Relaxed structures: Fm-3m Pb(111) on Pm-3m NdB6(111)

3 cells of Pb(111) on 1 of NdB6(111), with [11-2] along [10-1]; the film is strained by −4.0% and −4.0% in the plane and +4.6% along its normal. The learned potential PET-MAD placed the film on the substrate, for up to three pairs of terminations. DFT then relaxed up to 6 Å on each side of the interface, with the rest of the substrate held and the rest of the film rigid, and the same atoms of each slab alone.

The interface (B30Nd5Pb15), relaxed in r2SCAN+rVV10:
50
Lattice="5.8326 0 0 -2.9163 5.0511 0 0 0 38.4" pbc="T T F"
B 0.806 0.465 6.78
B 5.028 0.463 6.786
B 2.919 4.123 6.782
Nd -0.007 3.367 7.196
B 2.059 1.19 7.525
B 3.775 1.189 7.526
B 2.917 2.672 7.521
B 2.916 0.687 9.007
B 2.05 2.186 9.004
B 3.78 2.185 9.006
Nd -2.914 5.046 9.56
B -0.879 2.863 9.985
B 0.876 2.863 9.984
B -0.003 4.383 9.986
B 0 2.361 11.427
B -0.874 3.873 11.427
B 0.872 3.872 11.426
Nd 2.916 1.684 11.946
B -0.003 1.011 12.389
B -2.041 4.546 12.392
B 2.04 4.544 12.388
B 0.874 0.51 13.82
B 4.952 0.5 13.818
B 2.919 4.035 13.82
Nd -0.003 3.363 14.384
B 2.036 1.183 14.788
B 3.786 1.167 14.787
B 2.921 2.69 14.788
B 2.907 0.667 16.24
B 2.048 2.192 16.245
B 3.799 2.174 16.24
Nd 2.914 5.038 16.582
B -0.815 2.852 17.113
B 0.862 2.913 17.141
B -0.039 4.326 17.12
Pb -0.952 1.664 19.549
Pb 1.924 3.318 19.592
Pb -0.966 5.007 19.586
Pb 1.005 1.689 22.572
Pb -1.911 3.376 22.576
Pb 1.002 5.046 22.583
Pb 0.052 0.049 25.47
Pb 2.969 1.733 25.47
Pb 0.052 3.417 25.47
Pb 1.987 0.046 28.505
Pb -0.929 1.73 28.505
Pb 1.987 3.414 28.505
Pb 3.944 0.058 31.42
Pb 1.028 1.742 31.42
Pb -1.889 3.426 31.42

The strained slab of Fm-3m Pb(111) alone (Pb15), relaxed in r2SCAN+rVV10:
15
Lattice="5.8326 0 0 -2.9163 5.0511 0 0 0 25.6" pbc="T T F"
Pb 4.812 1.585 6.953
Pb 1.896 3.268 6.954
Pb -1.02 4.952 6.953
Pb 0.918 1.578 9.782
Pb 3.834 3.262 9.779
Pb 0.918 4.945 9.782
Pb 2.914 1.64 12.794
Pb -0.002 3.324 12.794
Pb 2.914 5.008 12.794
Pb 4.849 1.637 15.828
Pb 1.933 3.321 15.828
Pb -0.984 5.005 15.828
Pb 0.973 1.649 18.743
Pb 3.889 3.333 18.743
Pb 0.973 5.017 18.743
